Relaxed structures from a DFT study of the Σ17 (530)[001] symmetric tilt grain boundary in CsCl-type NiAl

They can include metastable forms and reference structures, such as a clean host or a free molecule. Learned potentials proposed many of the starting structures, and made any amorphous part.

One form of the boundary (56 Al and 56 Ni atoms), relaxed in r2SCAN:
112
Lattice="2.8638 0 0 0 16.6985 0 0 0 28.1425" pbc="T T T"
Ni 1.432 3.921 0.319
Al 0 12.27 0.294
Al 0 5.918 0.696
Ni 1.432 14.29 0.667
Ni 1.432 7.854 1.278
Al 0 16.234 1.261
Al 0 9.762 1.946
Ni 1.432 1.458 1.954
Al 0 3.431 2.29
Ni 1.432 11.742 2.265
Ni 1.432 5.452 2.632
Al 0 13.762 2.599
Ni 1.432 15.738 3.167
Al 0 7.383 3.268
Al 0 0.952 3.962
Ni 1.432 9.212 4.13
Ni 1.432 2.914 4.293
Al 0 11.204 4.282
Ni 1.432 13.244 4.448
Al 0 4.949 4.549
Al 0 15.222 5.056
Ni 1.432 6.837 5.166
Ni 1.432 0.298 6.358
Al 0 2.475 6.358
Ni 1.432 4.502 6.358
Al 0 8.689 6.358
Ni 1.432 10.815 6.358
Al 0 12.862 6.358
Ni 1.432 6.837 7.551
Al 0 15.222 7.661
Al 0 4.949 8.168
Ni 1.432 13.244 8.268
Ni 1.432 2.914 8.424
Al 0 11.204 8.434
Ni 1.432 9.212 8.587
Al 0 0.952 8.755
Al 0 7.383 9.448
Ni 1.432 15.738 9.55
Ni 1.432 5.452 10.085
Al 0 13.762 10.118
Al 0 3.431 10.427
Ni 1.432 11.742 10.452
Ni 1.432 1.458 10.762
Al 0 9.762 10.77
Ni 1.432 7.854 11.439
Al 0 16.234 11.455
Al 0 5.918 12.021
Ni 1.432 14.29 12.05
Ni 1.432 3.921 12.398
Al 0 12.27 12.423
Ni 1.432 10.277 12.747
Al 0 1.946 12.793
Ni 1.432 0 13.394
Al 0 8.349 13.394
Ni 1.432 6.421 14.041
Al 0 14.753 13.995
Al 0 4.429 14.365
Ni 1.432 12.777 14.39
Ni 1.432 2.408 14.738
Al 0 10.78 14.767
Al 0 0.464 15.333
Ni 1.432 8.845 15.349
Al 0 6.937 16.018
Ni 1.432 15.24 16.026
Ni 1.432 4.957 16.336
Al 0 13.267 16.361
Al 0 2.937 16.67
Ni 1.432 11.246 16.703
Ni 1.432 0.96 17.238
Al 0 9.316 17.34
Al 0 15.747 18.033
Ni 1.432 7.486 18.201
Al 0 5.495 18.354
Ni 1.432 13.785 18.364
Ni 1.432 3.454 18.52
Al 0 11.749 18.62
Al 0 1.476 19.127
Ni 1.432 9.861 19.238
Al 0 3.837 20.43
Ni 1.432 5.883 20.43
Al 0 8.01 20.43
Ni 1.432 12.196 20.43
Al 0 14.223 20.43
Ni 1.432 16.4 20.43
Ni 1.432 9.861 21.622
Al 0 1.476 21.732
Al 0 11.749 22.239
Ni 1.432 3.454 22.34
Al 0 5.495 22.506
Ni 1.432 13.785 22.495
Ni 1.432 7.486 22.658
Al 0 15.747 22.826
Al 0 9.316 23.52
Ni 1.432 0.96 23.621
Al 0 2.937 24.189
Ni 1.432 11.246 24.156
Ni 1.432 4.957 24.523
Al 0 13.267 24.498
Al 0 6.937 24.842
Ni 1.432 15.24 24.834
Al 0 0.464 25.527
Ni 1.432 8.845 25.51
Ni 1.432 2.408 26.122
Al 0 10.78 26.092
Al 0 4.429 26.494
Ni 1.432 12.777 26.469
Ni 1.432 6.421 26.819
Al 0 14.753 26.864
Ni 1.432 0 27.465
Al 0 8.349 27.465
Al 0 1.946 28.067
Ni 1.432 10.277 28.112

One form of the boundary (56 Al and 56 Ni atoms), relaxed in r2SCAN:
112
Lattice="2.8638 0 0 0 16.6985 0 0 0 28.2305" pbc="T T T"
Ni 0 11.291 0.222
Al 1.432 2.942 0.292
Ni 0 4.943 0.713
Al 1.432 13.26 0.761
Al 1.432 6.878 1.28
Ni 0 15.221 1.281
Al 1.432 0.5 1.726
Ni 0 8.834 1.75
Al 1.432 10.812 2.184
Ni 0 2.433 2.289
Al 1.432 4.443 2.619
Ni 0 12.78 2.705
Ni 0 6.347 3.325
Al 1.432 14.714 3.259
Ni 0 0.021 3.642
Al 1.432 8.316 3.69
Ni 0 10.34 4.12
Al 1.432 2.018 4.387
Ni 0 4.01 4.424
Al 1.432 12.291 4.674
Ni 0 14.173 5.368
Al 1.432 5.607 5.639
Ni 0 7.712 5.611
Al 1.432 16.123 5.558
Al 1.432 9.807 5.994
Ni 0 11.681 6.53
Ni 0 3.332 6.636
Al 1.432 1.458 7.172
Al 1.432 13.956 7.527
Al 1.432 7.774 7.608
Ni 0 16.061 7.555
Ni 0 5.824 7.798
Al 1.432 3.942 8.492
Ni 0 12.359 8.741
Al 1.432 10.367 8.779
Ni 0 1.99 9.046
Ni 0 8.37 9.524
Al 1.432 16.665 9.476
Ni 0 14.696 9.841
Al 1.432 6.364 9.907
Ni 0 4.431 10.461
Al 1.432 12.792 10.547
Ni 0 10.783 10.877
Al 1.432 2.462 10.982
Ni 0 0.485 11.416
Al 1.432 8.849 11.44
Ni 0 6.872 11.885
Al 1.432 15.227 11.886
Al 1.432 4.911 12.405
Ni 0 13.293 12.453
Ni 0 2.942 12.943
Al 1.432 11.291 12.874
Al 1.432 0.97 13.405
Ni 0 9.347 13.395
Al 1.432 7.379 13.876
Ni 0 15.701 13.886
Ni 0 5.407 14.338
Al 1.432 13.757 14.407
Ni 0 11.755 14.828
Al 1.432 3.438 14.877
Ni 0 1.477 15.396
Al 1.432 9.821 15.395
Al 1.432 16.198 15.841
Ni 0 7.865 15.865
Al 1.432 5.887 16.299
Ni 0 14.265 16.404
Al 1.432 12.256 16.734
Ni 0 3.918 16.82
Al 1.432 1.985 17.374
Ni 0 10.351 17.44
Al 1.432 8.383 17.806
Ni 0 16.677 17.757
Ni 0 6.359 18.235
Ni 0 12.689 18.54
Al 1.432 14.681 18.503
Al 1.432 4.407 18.789
Ni 0 2.525 19.484
Al 1.432 0.575 19.674
Ni 0 8.986 19.726
Al 1.432 11.091 19.754
Al 1.432 6.892 20.11
Ni 0 5.018 20.645
Ni 0 13.367 20.751
Al 1.432 15.241 21.287
Al 1.432 2.742 21.642
Ni 0 0.637 21.671
Al 1.432 8.924 21.723
Ni 0 10.874 21.913
Al 1.432 12.756 22.608
Ni 0 4.339 22.857
Al 1.432 6.332 22.894
Ni 0 14.708 23.162
Al 1.432 0.034 23.591
Ni 0 8.328 23.64
Ni 0 2.002 23.956
Al 1.432 10.334 24.022
Ni 0 12.268 24.576
Al 1.432 3.907 24.662
Ni 0 5.916 24.992
Al 1.432 14.236 25.097
Ni 0 16.214 25.531
Al 1.432 7.849 25.555
Al 1.432 1.472 26.001
Ni 0 9.826 26
Al 1.432 11.788 26.52
Ni 0 3.406 26.568
Al 1.432 5.408 26.99
Ni 0 13.756 27.059
Ni 0 7.352 27.51
Al 1.432 15.728 27.521
Ni 0 0.998 28.001
Al 1.432 9.319 27.991

One form of the boundary (56 Al and 56 Ni atoms), relaxed in r2SCAN:
112
Lattice="2.8638 0 0 0 16.6985 0 0 0 28.2177" pbc="T T T"
Ni 0 7.335 0.198
Ni 0 1.065 0.371
Al 1.432 9.376 0.423
Ni 0 11.375 0.714
Al 1.432 2.971 1.077
Al 1.432 13.344 1.255
Ni 0 4.89 1.786
Ni 0 15.295 1.823
Al 1.432 6.847 2.166
Al 1.432 0.548 2.336
Ni 0 8.868 2.401
Al 1.432 10.892 2.689
Ni 0 2.488 3.05
Ni 0 12.846 3.17
Al 1.432 4.392 3.769
Al 1.432 14.764 3.795
Ni 0 0.022 4.221
Ni 0 6.341 4.221
Al 1.432 8.383 4.375
Ni 0 10.446 4.593
Al 1.432 1.98 5.018
Al 1.432 12.404 5.138
Ni 0 14.244 5.952
Al 1.432 16.147 6.134
Al 1.432 5.725 6.304
Ni 0 7.881 6.351
Al 1.432 10.004 6.48
Ni 0 3.514 6.673
Ni 0 11.949 7.025
Al 1.432 1.542 7.649
Ni 0 16.107 8.112
Al 1.432 13.947 8.17
Al 1.432 7.876 8.348
Ni 0 9.816 8.306
Ni 0 5.855 8.389
Al 1.432 3.922 8.83
Ni 0 12.177 9.392
Ni 0 1.945 9.547
Al 1.432 16.621 10.022
Al 1.432 10.316 10.081
Ni 0 8.3 10.384
Ni 0 14.616 10.356
Al 1.432 6.286 10.511
Ni 0 4.336 10.879
Al 1.432 12.777 11.25
Al 1.432 2.391 11.475
Ni 0 0.425 11.98
Ni 0 10.855 11.968
Al 1.432 8.831 12.328
Ni 0 6.786 12.516
Al 1.432 15.175 12.471
Al 1.432 4.809 12.888
Ni 0 13.271 13.209
Ni 0 2.856 13.438
Al 1.432 11.335 13.88
Al 1.432 0.897 13.955
Ni 0 9.363 14.307
Al 1.432 7.322 14.532
Ni 0 15.633 14.48
Ni 0 5.324 14.823
Al 1.432 13.728 15.186
Al 1.432 3.355 15.364
Ni 0 1.403 15.932
Ni 0 11.809 15.895
Al 1.432 9.851 16.274
Al 1.432 16.151 16.445
Ni 0 7.831 16.51
Al 1.432 5.806 16.798
Ni 0 14.21 17.159
Ni 0 3.853 17.279
Al 1.432 1.934 17.904
Al 1.432 12.307 17.878
Ni 0 10.357 18.33
Ni 0 16.676 18.33
Al 1.432 8.316 18.484
Ni 0 6.253 18.702
Al 1.432 14.719 19.127
Al 1.432 4.294 19.247
Ni 0 2.454 20.061
Al 1.432 0.551 20.243
Al 1.432 10.973 20.413
Ni 0 8.817 20.46
Al 1.432 6.695 20.589
Ni 0 13.184 20.782
Ni 0 4.75 21.134
Al 1.432 15.157 21.758
Ni 0 0.592 22.221
Al 1.432 2.751 22.279
Ni 0 6.882 22.415
Al 1.432 8.822 22.457
Ni 0 10.844 22.497
Al 1.432 12.777 22.938
Ni 0 4.521 23.501
Ni 0 14.754 23.656
Al 1.432 0.077 24.131
Al 1.432 6.383 24.19
Ni 0 2.082 24.465
Ni 0 8.399 24.493
Al 1.432 10.412 24.62
Ni 0 12.363 24.987
Al 1.432 3.922 25.358
Al 1.432 14.308 25.584
Ni 0 5.843 26.077
Ni 0 16.274 26.089
Al 1.432 7.867 26.437
Al 1.432 1.523 26.58
Ni 0 9.912 26.625
Al 1.432 11.889 26.997
Ni 0 3.427 27.318
Ni 0 13.842 27.547
Al 1.432 5.363 27.989
Al 1.432 15.802 28.064

One form of the boundary (122 Al and 122 Ni atoms), relaxed in r2SCAN:
244
Lattice="5.7275 0 0 2.8638 16.6985 0 0 0 30.7647" pbc="T T T"
Ni 1.433 4.19 0.202
Ni 4.294 4.19 0.202
Ni 4.307 14.538 0.483
Ni 7.148 14.538 0.483
Al 2.864 6.187 0.633
Al 5.728 6.173 0.626
Al 2.864 16.448 1.274
Al 5.728 16.415 1.319
Ni 1.407 8.068 1.391
Ni 4.321 8.068 1.391
Al 2.864 10.009 1.589
Ni 1.436 1.713 1.689
Ni 4.292 1.713 1.689
Al 5.728 10.108 1.683
Ni 4.234 12.064 1.749
Ni 7.221 12.064 1.749
Al 2.864 3.718 2.2
Al 5.728 3.715 2.2
Al 5.728 13.919 2.389
Al 2.864 14.035 2.362
Ni 1.431 5.675 2.47
Ni 4.296 5.675 2.47
Ni 4.273 9.589 3.646
Ni 7.182 9.589 3.646
Al 2.864 1.228 3.656
Al 5.728 1.22 3.656
Al 2.864 7.501 3.654
Al 5.728 7.499 3.653
Al 2.864 11.651 3.651
Ni 5.728 11.744 3.65
Ni 4.306 15.782 3.669
Ni 7.149 15.782 3.669
Ni 1.431 5.612 4.809
Ni 4.296 5.612 4.809
Al 5.728 13.895 4.925
Al 2.864 14.012 4.954
Al 2.864 3.67 5.135
Al 5.728 3.666 5.135
Ni 1.436 1.67 5.63
Ni 4.291 1.67 5.63
Al 5.728 10.08 5.612
Ni 4.235 12.036 5.557
Ni 7.221 12.036 5.557
Al 2.864 9.982 5.705
Ni 1.408 8.033 5.89
Ni 4.32 8.033 5.89
Al 2.864 16.416 6.039
Al 5.728 16.383 5.994
Al 2.864 6.152 6.648
Al 5.728 6.138 6.655
Ni 4.307 14.505 6.832
Ni 7.148 14.505 6.832
Ni 1.433 4.163 7.111
Ni 4.294 4.163 7.111
Al 2.864 12.535 7.404
Al 5.728 12.517 7.372
Al 2.864 2.182 7.564
Al 5.728 2.182 7.565
Ni 4.299 10.495 7.699
Ni 7.157 10.495 7.699
Ni 1.439 0.222 8.029
Ni 4.288 0.222 8.029
Al 2.864 8.532 8.045
Al 5.728 8.54 8.023
Ni 1.431 6.619 8.639
Ni 4.296 6.619 8.639
Al 2.864 15.005 8.737
Al 5.728 15.002 8.743
Al 2.864 4.658 9.081
Al 5.728 4.656 9.081
Ni 4.3 13.055 9.303
Ni 7.155 13.055 9.303
Ni 1.432 2.676 9.492
Ni 4.296 2.676 9.492
Al 2.864 11.025 9.676
Al 5.728 11.027 9.673
Al 2.864 0.721 10.042
Al 5.728 0.721 10.036
Ni 4.298 9.052 10.039
Ni 7.157 9.052 10.039
Al 2.864 7.112 10.609
Al 5.728 7.113 10.609
Ni 4.293 15.492 10.692
Ni 7.162 15.492 10.692
Ni 1.432 5.13 11.063
Ni 4.296 5.13 11.063
Al 2.864 13.522 11.229
Al 5.728 13.523 11.23
Al 2.864 3.144 11.464
Al 5.728 3.145 11.466
Ni 4.296 11.536 11.623
Ni 7.159 11.536 11.623
Ni 1.429 1.174 12.003
Ni 4.299 1.174 12.003
Al 2.864 9.549 12.064
Al 5.728 9.55 12.064
Ni 1.434 7.608 12.631
Ni 4.294 7.608 12.631
Al 2.864 15.946 12.66
Al 5.728 15.946 12.655
Al 2.864 5.637 13.012
Al 5.728 5.638 13.01
Ni 4.296 13.993 13.205
Ni 7.159 13.993 13.205
Ni 1.436 3.61 13.391
Ni 4.291 3.61 13.391
Al 2.864 12.012 13.607
Al 5.728 12.01 13.608
Al 2.864 1.663 13.954
Al 5.728 1.661 13.959
Ni 4.295 10.044 14.03
Ni 7.16 10.044 14.03
Al 2.864 8.123 14.646
Al 5.728 8.132 14.626
Ni 4.303 16.443 14.668
Ni 7.152 16.443 14.668
Ni 1.435 6.172 14.984
Ni 4.292 6.172 14.984
Al 2.864 14.483 15.136
Al 5.728 14.483 15.136
Al 2.864 4.149 15.32
Al 5.728 4.132 15.286
Ni 4.297 12.508 15.584
Ni 7.158 12.508 15.584
Ni 1.443 2.16 15.865
Ni 4.285 2.16 15.865
Al 2.864 10.526 16.008
Al 5.728 10.511 16.015
Al 2.864 0.283 16.701
Al 5.728 0.251 16.657
Ni 4.27 8.63 16.773
Ni 7.185 8.63 16.773
Al 5.728 6.689 16.972
Ni 1.37 4.635 17.131
Ni 4.358 4.635 17.131
Al 2.864 6.591 17.066
Ni 4.3 14.986 17.071
Ni 7.155 14.986 17.071
Al 2.864 12.983 17.582
Al 5.728 12.98 17.583
Al 5.728 2.663 17.744
Al 2.864 2.779 17.771
Ni 4.295 11.024 17.852
Ni 7.16 11.024 17.852
Ni 2.864 4.955 19.032
Al 5.728 5.047 19.034
Ni 1.409 7.109 19.029
Ni 4.318 7.109 19.029
Al 2.864 9.2 19.036
Al 5.728 9.197 19.037
Al 2.864 15.479 19.038
Al 5.728 15.47 19.038
Ni 1.443 0.917 19.052
Ni 4.285 0.917 19.052
Ni 4.295 11.086 20.191
Ni 7.16 11.086 20.191
Al 5.728 2.687 20.336
Al 2.864 2.804 20.307
Al 2.864 13.032 20.517
Al 5.728 13.028 20.517
Ni 1.371 4.662 20.94
Ni 4.357 4.662 20.94
Al 2.864 6.618 20.995
Ni 4.3 15.028 21.012
Ni 7.155 15.028 21.012
Al 5.728 6.717 21.087
Ni 4.271 8.665 21.273
Ni 7.184 8.665 21.273
Al 2.864 0.316 21.376
Al 5.728 0.283 21.421
Al 5.728 10.546 22.031
Al 2.864 10.56 22.038
Ni 1.443 2.194 22.214
Ni 4.284 2.194 22.214
Ni 4.297 12.536 22.494
Ni 7.158 12.536 22.494
Al 2.864 4.181 22.754
Al 5.728 4.164 22.787
Al 2.864 14.517 22.947
Al 5.728 14.516 22.946
Ni 1.435 6.203 23.082
Ni 4.293 6.203 23.082
Al 2.864 8.158 23.405
Al 5.728 8.167 23.427
Ni 4.303 16.476 23.412
Ni 7.152 16.476 23.412
Ni 4.295 10.079 24.021
Ni 7.16 10.079 24.021
Al 2.864 1.696 24.125
Al 5.728 1.694 24.119
Al 2.864 12.042 24.464
Al 5.728 12.04 24.463
Ni 1.436 3.644 24.685
Ni 4.291 3.644 24.685
Ni 4.296 14.022 24.874
Ni 7.159 14.022 24.874
Al 2.864 5.671 25.056
Al 5.728 5.673 25.058
Ni 1.434 7.647 25.422
Ni 4.293 7.647 25.422
Al 2.864 15.978 25.418
Al 5.728 15.978 25.424
Al 2.864 9.586 25.992
Al 5.728 9.586 25.992
Ni 1.429 1.206 26.075
Ni 4.299 1.206 26.075
Ni 4.296 11.569 26.446
Ni 7.159 11.569 26.446
Al 2.864 3.176 26.613
Al 5.728 3.177 26.611
Al 2.864 13.554 26.848
Al 5.728 13.555 26.846
Ni 1.432 5.163 27.006
Ni 4.296 5.163 27.006
Al 2.864 7.149 27.446
Al 5.728 7.149 27.446
Ni 4.293 15.524 27.385
Ni 7.162 15.524 27.385
Al 2.864 0.752 28.037
Al 5.728 0.753 28.043
Ni 4.298 9.09 28.013
Ni 7.157 9.09 28.013
Al 2.864 11.06 28.392
Al 5.728 11.062 28.394
Ni 1.432 2.706 28.587
Ni 4.296 2.706 28.587
Ni 4.3 13.089 28.773
Ni 7.155 13.089 28.773
Al 2.864 4.688 28.99
Al 5.728 4.686 28.989
Al 2.864 15.038 29.342
Al 5.728 15.035 29.336
Ni 1.431 6.654 29.413
Ni 4.296 6.654 29.413
Al 2.864 8.567 30.008
Al 5.728 8.575 30.029
Ni 1.439 0.256 30.051
Ni 4.288 0.256 30.051
Ni 4.299 10.526 30.366
Ni 7.156 10.526 30.366
Al 2.864 2.216 30.518
Al 5.728 2.216 30.518
Al 5.728 12.549 30.702
Al 2.864 12.567 30.668

The cleaved cell (56 Al and 56 Ni atoms), relaxed in r2SCAN:
112
Lattice="2.8638 0 0 0 16.6985 0 0 0 41.1425" pbc="T T F"
Al 0.001 15.001 6.94
Ni 1.433 6.922 7.115
Al 0.001 4.981 7.401
Ni 1.433 13.199 7.552
Al 0.001 11.239 7.825
Ni 1.433 3.078 8.006
Al 0.001 1.098 8.189
Ni 1.433 9.322 8.386
Ni 1.433 15.827 8.725
Al 0.001 7.385 8.926
Al 0.001 13.77 9.413
Ni 1.433 5.43 9.504
Al 0.001 3.463 9.88
Ni 1.433 11.775 9.871
Ni 1.433 1.443 10.243
Al 0.001 9.805 10.301
Al 0.001 16.19 10.743
Ni 1.433 7.843 10.891
Al 0.001 5.904 11.44
Ni 1.433 14.251 11.387
Al 0.001 12.284 11.832
Ni 1.433 3.919 11.855
Al 0.001 1.932 12.212
Ni 1.433 10.296 12.245
Ni 1.433 16.685 12.7
Al 0.001 8.352 12.842
Al 0.001 14.743 13.345
Ni 1.433 6.422 13.447
Al 0.001 4.433 13.802
Ni 1.433 12.781 13.815
Ni 1.433 2.402 14.147
Al 0.001 10.793 14.218
Al 0.001 0.44 14.684
Ni 1.433 8.847 14.788
Al 0.001 6.932 15.434
Ni 1.433 15.225 15.392
Ni 1.433 4.953 15.768
Al 0.001 13.273 15.777
Al 0.001 2.92 16.076
Ni 1.433 11.252 16.138
Ni 1.433 0.939 16.606
Al 0.001 9.311 16.768
Al 0.001 15.728 17.404
Ni 1.433 7.472 17.612
Al 0.001 5.479 17.771
Ni 1.433 13.781 17.79
Ni 1.433 3.426 17.931
Al 0.001 11.748 18.042
Al 0.001 1.444 18.517
Ni 1.433 9.853 18.658
Al 0.001 3.808 19.837
Ni 1.433 5.86 19.839
Al 0.001 7.994 19.843
Ni 1.433 12.192 19.845
Ni 1.433 16.388 19.812
Al 0.001 14.225 19.854
Ni 1.433 9.847 21.037
Al 0.001 1.425 21.148
Al 0.001 11.74 21.646
Ni 1.433 3.414 21.735
Al 0.001 5.471 21.908
Ni 1.433 13.769 21.919
Ni 1.433 7.463 22.064
Al 0.001 15.715 22.302
Al 0.001 9.295 22.929
Ni 1.433 0.93 23.063
Ni 1.433 11.236 23.54
Al 0.001 2.915 23.587
Ni 1.433 4.944 23.909
Al 0.001 13.257 23.927
Al 0.001 6.922 24.26
Ni 1.433 15.211 24.321
Ni 1.433 8.837 24.923
Al 0.001 0.435 24.987
Ni 1.433 2.405 25.502
Al 0.001 10.789 25.461
Al 0.001 4.432 25.877
Ni 1.433 12.775 25.889
Ni 1.433 6.409 26.25
Al 0.001 14.729 26.375
Al 0.001 8.34 26.87
Ni 1.433 16.678 26.958
Al 0.001 1.947 27.427
Ni 1.433 10.302 27.41
Ni 1.433 3.943 27.828
Al 0.001 12.289 27.862
Al 0.001 5.915 28.275
Ni 1.433 14.251 28.378
Ni 1.433 7.855 28.848
Al 0.001 16.185 28.907
Ni 1.433 1.455 29.374
Al 0.001 9.813 29.354
Al 0.001 3.448 29.784
Ni 1.433 11.779 29.805
Ni 1.433 5.408 30.245
Al 0.001 13.744 30.371
Al 0.001 7.365 30.814
Ni 1.433 15.694 30.877
Al 0.001 0.996 31.319
Ni 1.433 9.325 31.313
Ni 1.433 2.971 31.71
Al 0.001 11.319 31.764
Al 0.001 4.952 32.226
Ni 1.433 13.375 32.397
Ni 1.433 6.888 32.729
Al 0.001 15.333 32.946
Ni 1.433 0.612 33.189
Al 0.001 8.788 33.34
Ni 1.433 10.752 33.629
Al 0.001 2.527 33.787
Ni 1.433 4.47 34.034
Al 0.001 12.571 34.203

The cleaved cell (56 Al and 56 Ni atoms), relaxed in r2SCAN:
112
Lattice="2.8638 0 0 0 16.6985 0 0 0 41.1425" pbc="T T F"
Al 0.001 14.964 6.551
Ni 1.433 13.156 7.158
Al 0.001 11.189 7.437
Ni 1.433 3.015 7.63
Al 0.001 1.07 7.808
Ni 1.433 9.294 8.061
Ni 1.433 15.797 8.333
Al 0.001 7.316 8.385
Ni 1.433 5.418 9.027
Al 0.001 13.741 9.014
Al 0.001 3.463 9.446
Ni 1.433 11.757 9.484
Ni 1.433 1.417 9.863
Al 0.001 9.772 9.914
Al 0.001 16.166 10.347
Ni 1.433 7.808 10.437
Al 0.001 5.868 10.954
Ni 1.433 14.22 10.983
Ni 1.433 3.886 11.425
Al 0.001 12.254 11.433
Al 0.001 1.905 11.805
Ni 1.433 10.261 11.84
Ni 1.433 16.647 12.312
Al 0.001 8.306 12.397
Al 0.001 14.711 12.941
Ni 1.433 6.378 12.986
Al 0.001 4.405 13.367
Ni 1.433 12.752 13.407
Ni 1.433 2.382 13.733
Al 0.001 10.759 13.804
Al 0.001 0.422 14.28
Ni 1.433 8.811 14.343
Al 0.001 6.899 14.986
Ni 1.433 15.205 14.976
Ni 1.433 4.924 15.335
Al 0.001 13.248 15.363
Al 0.001 2.897 15.66
Ni 1.433 11.226 15.719
Ni 1.433 0.918 16.199
Al 0.001 9.28 16.329
Al 0.001 15.707 16.99
Ni 1.433 7.443 17.173
Al 0.001 5.454 17.34
Ni 1.433 13.758 17.367
Ni 1.433 3.403 17.515
Al 0.001 11.721 17.62
Al 0.001 1.421 18.107
Ni 1.433 9.826 18.218
Al 0.001 3.79 19.418
Ni 1.433 5.84 19.409
Al 0.001 7.973 19.402
Ni 1.433 12.176 19.419
Al 0.001 14.207 19.433
Ni 1.433 16.371 19.415
Ni 1.433 9.834 20.596
Al 0.001 1.411 20.739
Al 0.001 11.728 21.216
Ni 1.433 3.398 21.32
Al 0.001 5.455 21.482
Ni 1.433 13.755 21.5
Ni 1.433 7.448 21.629
Al 0.001 15.699 21.883
Al 0.001 9.282 22.481
Ni 1.433 0.91 22.653
Ni 1.433 11.224 23.105
Al 0.001 2.895 23.175
Ni 1.433 4.926 23.488
Al 0.001 13.24 23.507
Al 0.001 6.908 23.82
Ni 1.433 15.19 23.907
Ni 1.433 8.827 24.464
Al 0.001 0.415 24.578
Al 0.001 10.778 25.021
Ni 1.433 2.385 25.093
Al 0.001 4.413 25.457
Ni 1.433 12.755 25.474
Ni 1.433 6.398 25.809
Al 0.001 14.709 25.968
Al 0.001 8.334 26.404
Ni 1.433 16.654 26.551
Al 0.001 1.919 27.021
Ni 1.433 10.3 26.963
Ni 1.433 3.914 27.411
Al 0.001 12.274 27.453
Al 0.001 5.896 27.829
Ni 1.433 14.229 27.977
Ni 1.433 7.851 28.354
Al 0.001 16.164 28.503
Al 0.001 9.806 28.9
Ni 1.433 1.443 28.985
Al 0.001 3.423 29.371
Ni 1.433 11.756 29.406
Ni 1.433 5.383 29.798
Al 0.001 13.712 29.973
Al 0.001 7.349 30.298
Ni 1.433 15.662 30.472
Ni 1.433 9.305 30.847
Al 0.001 0.955 30.919
Ni 1.433 2.934 31.322
Al 0.001 11.283 31.381
Al 0.001 4.904 31.772
Ni 1.433 13.318 32.006
Ni 1.433 6.854 32.219
Al 0.001 15.288 32.535
Ni 1.433 0.566 32.787
Al 0.001 8.805 32.791
Ni 1.433 10.723 33.309
Al 0.001 2.475 33.403
Ni 1.433 4.46 33.634
Al 0.001 12.562 33.83
Al 0.001 6.35 34.292
Ni 1.433 8.284 34.592
